Relaxed structures: Pm-3n W(110) on P-3m1 Ba3MgNb2O9(11-20)

2 cells of W(110) on 1 of Ba3MgNb2O9(11-20), with [1-10] along [0001]; the film is strained by −0.7% and −0.9% in the plane and +0.8% along its normal. The learned potential PET-MAD placed the film on the substrate, for up to three pairs of terminations. DFT then relaxed up to 6 Å on each side of the interface, with the rest of the substrate held and the rest of the film rigid, and the same atoms of each slab alone.

The interface (Ba21Mg7Nb14O63W64), relaxed in r2SCAN+rVV10:
169
Lattice="7.0718 0 0 0 9.9798 0 0 0 48" pbc="T T F"
O 4.806 4.136 6.838
O 2.356 5.951 6.917
O 0.17 2.381 7.125
Ba 2.38 3.408 7.846
Nb 5.79 3.184 8.014
O 4.673 1.572 8.111
O 2.204 8.438 8.127
O 0.069 5.145 8.248
Ba 4.766 6.402 8.174
Ba 0.015 0.077 8.321
Nb 1.397 6.604 8.301
Mg 3.486 9.957 8.494
O 7.027 7.564 9.547
O 2.245 0.911 9.634
O 4.799 4.097 9.572
O 4.769 9.073 9.633
O 2.428 5.938 9.681
O 6.997 2.426 9.79
Ba 7.038 4.958 11.044
Nb 1.239 1.742 11.08
Ba 4.705 1.726 11.083
O 2.304 3.313 11.095
Mg 3.589 4.96 11.076
O 4.804 6.685 11.103
Nb 5.828 8.313 11.09
O 0.001 9.942 11.095
Ba 2.358 8.35 11.173
O 2.307 0.854 12.493
O 0 2.495 12.532
O 0 7.485 12.532
O 4.765 9.126 12.493
O 4.765 4.136 12.571
O 2.307 5.844 12.571
Ba 0 0 13.973
Mg 3.536 0 13.973
O 4.765 1.708 13.973
Ba 2.356 3.327 13.973
Nb 5.804 3.327 13.973
O 0 4.99 13.973
Nb 1.267 6.653 13.973
Ba 4.716 6.653 13.973
O 2.307 8.271 13.973
O 0 2.495 15.413
O 4.765 4.136 15.374
O 2.307 5.844 15.374
O 0 7.485 15.413
O 2.307 0.854 15.452
O 4.765 9.126 15.452
O 0 0 16.854
Nb 1.267 1.663 16.854
Ba 4.716 1.663 16.854
O 2.307 3.282 16.854
Ba 0 4.99 16.854
Mg 3.536 4.99 16.854
O 4.765 6.698 16.854
Ba 2.356 8.316 16.854
Nb 5.804 8.316 16.854
O 2.307 0.854 18.255
O 0 2.495 18.294
O 4.765 4.136 18.333
O 2.307 5.844 18.333
O 0 7.485 18.294
O 4.765 9.126 18.255
Ba 0 0 19.734
Mg 3.536 0 19.734
O 4.765 1.708 19.734
Ba 2.356 3.327 19.734
Nb 5.804 3.327 19.734
O 0 4.99 19.734
Nb 1.267 6.653 19.734
Ba 4.716 6.653 19.734
O 2.307 8.271 19.734
O 4.765 4.136 21.136
O 2.307 5.844 21.136
O 2.307 0.854 21.214
O 0 2.495 21.175
O 0 7.485 21.175
O 4.765 9.126 21.214
O 7.033 0.011 22.61
Nb 1.232 1.66 22.576
Ba 4.712 1.677 22.578
O 2.309 3.293 22.567
Ba 0.015 5.016 22.623
Mg 3.571 5.025 22.608
O 4.787 6.693 22.582
Ba 2.324 8.321 22.645
Nb 5.798 8.302 22.64
O 2.279 0.838 23.995
O 0.024 2.504 23.99
O 4.815 4.18 24.088
O 7.031 7.547 24.144
O 4.692 9.056 24.091
O 2.414 6.077 24.157
Ba 2.517 3.219 25.217
Mg 3.476 0.047 25.428
O 4.806 1.714 25.39
O 7.044 5.105 25.393
Ba 6.896 0.088 25.478
Nb 5.907 3.316 25.491
Nb 1.243 6.597 25.612
Ba 4.782 6.552 25.551
O 1.948 8.57 25.703
O 2.399 5.248 26.605
O 0.235 2.697 26.835
O 4.814 4.053 26.873
W 1.905 8.845 27.741
W 2.959 1.41 28.232
W 1.512 3.926 28.189
W 2.673 6.419 28.211
W 0.442 1.542 28.717
W 4.163 3.956 28.695
W 4.156 8.918 28.833
W 0.242 6.573 28.855
W 6.839 9.068 29.702
W 4.906 1.525 29.812
W 4.811 6.474 29.797
W 6.679 4.046 29.859
W 2.251 0.253 30.655
W 2.243 2.763 30.677
W 2.244 5.248 30.715
W 2.229 7.763 30.711
W 6.719 1.499 31.534
W 4.933 8.989 31.518
W 4.854 4.011 31.564
W 6.668 6.513 31.557
W 4.029 1.495 32.47
W 0.476 4.004 32.479
W 4.015 6.51 32.484
W 0.489 8.997 32.484
W 1.377 1.509 33.373
W 3.14 4.005 33.371
W 1.377 6.499 33.373
W 3.14 8.995 33.371
W 5.796 0.264 34.273
W 5.79 2.757 34.273
W 5.796 5.253 34.273
W 5.79 7.747 34.273
W 3.138 1.513 35.175
W 1.38 4.004 35.173
W 3.138 6.503 35.175
W 1.38 8.994 35.173
W 0.488 1.511 36.067
W 4.026 4.005 36.068
W 0.488 6.501 36.067
W 4.026 8.995 36.068
W 4.906 1.507 36.97
W 6.682 4.004 36.968
W 4.906 6.497 36.97
W 6.682 8.994 36.968
W 2.259 0.26 37.856
W 2.256 2.754 37.854
W 2.259 5.25 37.856
W 2.256 7.744 37.854
W 6.72 1.509 38.733
W 4.869 4.001 38.732
W 6.72 6.499 38.733
W 4.869 8.991 38.732
W 3.988 1.506 39.722
W 0.531 3.999 39.722
W 3.988 6.496 39.722
W 0.531 8.989 39.722
W 1.438 1.504 40.526
W 3.08 4.004 40.525
W 1.438 6.493 40.526
W 3.08 8.994 40.525
W 5.802 0.258 41.217
W 5.791 2.752 41.217
W 5.802 5.248 41.217
W 5.791 7.742 41.217

The strained slab of Pm-3n W(110) alone (W64), relaxed in r2SCAN+rVV10:
64
Lattice="7.0718 0 0 0 9.9798 0 0 0 26.88" pbc="T T F"
W 2.873 1.575 6.899
W 1.662 4.069 6.898
W 2.873 6.564 6.899
W 1.662 9.059 6.898
W 0.431 1.574 7.535
W 4.103 4.07 7.534
W 0.431 6.564 7.535
W 4.103 9.06 7.534
W 4.9 1.575 8.485
W 6.706 4.07 8.484
W 4.9 6.565 8.485
W 6.706 9.059 8.484
W 2.267 0.327 9.413
W 2.267 2.822 9.412
W 2.267 5.317 9.413
W 2.267 7.812 9.412
W 6.698 1.575 10.257
W 4.908 4.07 10.256
W 6.698 6.565 10.257
W 4.908 9.06 10.256
W 4.037 1.575 11.189
W 0.497 4.069 11.19
W 4.037 6.565 11.189
W 0.497 9.059 11.19
W 1.386 1.574 12.086
W 3.149 4.07 12.085
W 1.386 6.564 12.086
W 3.149 9.06 12.085
W 5.805 0.328 12.986
W 5.799 2.822 12.987
W 5.805 5.318 12.986
W 5.799 7.812 12.987
W 3.147 1.577 13.888
W 1.389 4.069 13.887
W 3.147 6.567 13.888
W 1.389 9.059 13.887
W 0.497 1.576 14.781
W 4.035 4.07 14.782
W 0.497 6.566 14.781
W 4.035 9.06 14.782
W 4.915 1.572 15.684
W 6.691 4.069 15.682
W 4.915 6.562 15.684
W 6.691 9.059 15.682
W 2.268 0.325 16.57
W 2.265 2.819 16.568
W 2.268 5.315 16.57
W 2.265 7.809 16.568
W 6.729 1.574 17.446
W 4.878 4.066 17.446
W 6.729 6.564 17.446
W 4.878 9.056 17.446
W 3.997 1.571 18.436
W 0.54 4.064 18.436
W 3.997 6.561 18.436
W 0.54 9.054 18.436
W 1.447 1.568 19.24
W 3.089 4.069 19.239
W 1.447 6.558 19.24
W 3.089 9.059 19.239
W 5.811 0.323 19.93
W 5.8 2.817 19.93
W 5.811 5.313 19.93
W 5.8 7.806 19.93

The interface (Ba21Mg7Nb14O63W64), relaxed in r2SCAN+rVV10:
169
Lattice="7.0718 0 0 0 9.9798 0 0 0 50.4" pbc="T T F"
O 4.806 4.136 7.698
O 2.356 5.951 7.777
O 0.17 2.381 7.985
Ba 2.38 3.408 8.706
Nb 5.79 3.184 8.873
O 4.673 1.572 8.971
Ba 4.766 6.402 9.033
O 2.204 8.438 8.987
O 0.069 5.145 9.107
Ba 0.015 0.077 9.18
Nb 1.397 6.604 9.161
Mg 3.486 9.957 9.353
O 4.799 4.097 10.432
O 7.027 7.564 10.407
O 2.245 0.911 10.493
O 2.428 5.938 10.541
O 4.769 9.073 10.493
O 6.997 2.426 10.649
Nb 1.239 1.742 11.939
Ba 4.705 1.726 11.942
Mg 3.589 4.96 11.936
Ba 7.038 4.958 11.904
Nb 5.828 8.313 11.949
O 2.304 3.313 11.955
O 4.804 6.685 11.963
Ba 2.358 8.35 12.033
O 0.001 9.942 11.955
O 2.307 0.854 13.353
O 0 2.495 13.392
O 4.765 4.136 13.431
O 2.307 5.844 13.431
O 0 7.485 13.392
O 4.765 9.126 13.353
Ba 0 0 14.832
Mg 3.536 0 14.832
O 4.765 1.708 14.832
Ba 2.356 3.327 14.832
Nb 5.804 3.327 14.832
O 0 4.99 14.832
Nb 1.267 6.653 14.832
Ba 4.716 6.653 14.832
O 2.307 8.271 14.832
O 4.765 4.136 16.234
O 2.307 5.844 16.234
O 2.307 0.854 16.312
O 0 2.495 16.273
O 0 7.485 16.273
O 4.765 9.126 16.312
O 0 0 17.713
Nb 1.267 1.663 17.713
Ba 4.716 1.663 17.713
O 2.307 3.282 17.713
Ba 0 4.99 17.713
Mg 3.536 4.99 17.713
O 4.765 6.698 17.713
Ba 2.356 8.316 17.713
Nb 5.804 8.316 17.713
O 2.307 0.854 19.115
O 4.765 9.126 19.115
O 0 2.495 19.154
O 4.765 4.136 19.193
O 2.307 5.844 19.193
O 0 7.485 19.154
Ba 0 0 20.594
Mg 3.536 0 20.594
O 4.765 1.708 20.594
Ba 2.356 3.327 20.594
Nb 5.804 3.327 20.594
O 0 4.99 20.594
Nb 1.267 6.653 20.594
Ba 4.716 6.653 20.594
O 2.307 8.271 20.594
O 0 2.495 22.035
O 4.765 4.136 21.995
O 2.307 5.844 21.995
O 0 7.485 22.035
O 2.307 0.854 22.073
O 4.765 9.126 22.073
Ba 4.704 1.648 23.406
Nb 1.217 1.658 23.441
O 2.31 3.283 23.416
Mg 3.569 5.025 23.434
Ba 7.058 5.023 23.448
O 7.038 0.012 23.477
O 4.771 6.709 23.461
Ba 2.321 8.319 23.527
Nb 5.786 8.314 23.532
O 7.04 2.559 24.744
O 2.233 0.847 24.917
O 4.771 4.191 24.872
O 7.058 7.581 25.035
O 4.704 9.071 24.959
O 2.386 5.957 25.075
Ba 2.57 3.263 26.025
O 4.81 1.685 26.183
O 6.875 5.208 26.228
Mg 3.51 0.064 26.343
Nb 5.834 3.328 26.252
Nb 1.179 6.533 26.437
Ba 6.98 0.16 26.458
O 2.144 8.387 26.53
Ba 4.663 6.58 26.584
O 0.283 2.754 27.31
O 4.76 4.014 27.704
O 2.038 5.16 27.695
W 1.982 8.596 28.533
W 1.317 3.437 28.828
W 2.193 6.16 29.438
W 2.296 1.138 29.524
W 4.557 3.621 29.636
W 4.369 8.634 29.613
W 6.967 7.345 30.424
W 7.045 9.81 30.472
W 6.904 2.335 30.631
W 6.933 4.85 30.62
W 4.319 1.124 31.142
W 4.283 6.1 31.09
W 2.592 3.62 31.24
W 2.577 8.587 31.324
W 1.665 1.117 32.233
W 1.652 6.116 32.209
W 5.216 8.6 32.211
W 5.154 3.632 32.317
W 6.024 1.116 33.092
W 0.814 3.616 33.128
W 6.014 6.136 33.069
W 0.76 8.603 33.107
W 3.414 2.364 34.007
W 3.408 4.876 34.004
W 3.426 7.362 33.988
W 3.433 9.854 33.996
W 0.747 1.121 34.91
W 6.061 3.619 34.912
W 0.747 6.111 34.91
W 6.061 8.609 34.912
W 5.173 1.121 35.805
W 1.639 3.617 35.804
W 5.173 6.111 35.805
W 1.639 8.607 35.804
W 2.523 1.122 36.699
W 4.286 3.615 36.701
W 2.523 6.112 36.699
W 4.286 8.605 36.701
W 6.948 2.369 37.614
W 6.95 4.86 37.614
W 6.948 7.359 37.614
W 6.95 9.85 37.614
W 4.312 1.119 38.472
W 2.491 3.617 38.489
W 4.312 6.109 38.472
W 2.491 8.607 38.489
W 1.649 1.121 39.333
W 1.649 6.111 39.333
W 5.197 3.615 39.366
W 5.197 8.605 39.366
W 6.092 1.118 40.316
W 6.092 6.108 40.316
W 0.756 3.614 40.441
W 0.756 8.603 40.441
W 3.424 2.364 41.033
W 3.43 4.858 41.034
W 3.424 7.354 41.033
W 3.43 9.848 41.034
W 0.942 1.101 41.883
W 0.942 6.091 41.883
W 5.8 3.603 42.07
W 5.8 8.593 42.07
W 5.356 1.111 42.75
W 5.356 6.101 42.75

The strained slab of Pm-3n W(110) alone (W64), relaxed in r2SCAN+rVV10:
64
Lattice="7.0718 0 0 0 9.9798 0 0 0 28" pbc="T T F"
W 1.807 3.595 7.001
W 1.807 8.585 7.001
W 2.278 1.099 7.748
W 2.278 6.089 7.748
W 4.487 3.592 7.886
W 4.487 8.582 7.886
W 6.977 2.363 8.717
W 6.977 4.831 8.718
W 6.977 7.353 8.717
W 6.977 9.821 8.718
W 4.347 1.101 9.321
W 4.347 6.091 9.321
W 2.597 3.596 9.459
W 2.597 8.586 9.459
W 1.672 1.101 10.416
W 1.672 6.091 10.416
W 5.205 3.597 10.456
W 5.205 8.587 10.456
W 6.057 1.102 11.277
W 0.799 3.596 11.303
W 6.057 6.092 11.277
W 0.799 8.586 11.303
W 3.445 2.343 12.197
W 3.445 4.851 12.196
W 3.445 7.333 12.197
W 3.445 9.841 12.196
W 0.772 1.101 13.105
W 6.086 3.599 13.107
W 0.772 6.091 13.105
W 6.086 8.589 13.107
W 5.198 1.102 14
W 1.664 3.598 13.999
W 5.198 6.091 14
W 1.664 8.588 13.999
W 2.548 1.102 14.894
W 4.311 3.596 14.896
W 2.548 6.092 14.894
W 4.311 8.585 14.896
W 6.973 2.349 15.808
W 6.976 4.84 15.808
W 6.973 7.339 15.808
W 6.976 9.83 15.808
W 4.337 1.099 16.666
W 2.516 3.597 16.684
W 4.337 6.089 16.666
W 2.516 8.587 16.684
W 1.675 1.101 17.528
W 1.675 6.091 17.528
W 5.222 3.595 17.561
W 5.222 8.585 17.561
W 6.117 1.098 18.511
W 6.117 6.088 18.511
W 0.781 3.594 18.636
W 0.781 8.584 18.636
W 3.449 2.344 19.227
W 3.455 4.838 19.228
W 3.449 7.334 19.227
W 3.455 9.828 19.228
W 0.967 1.081 20.078
W 0.967 6.071 20.078
W 5.825 3.584 20.265
W 5.825 8.573 20.265
W 5.382 1.091 20.945
W 5.382 6.081 20.945
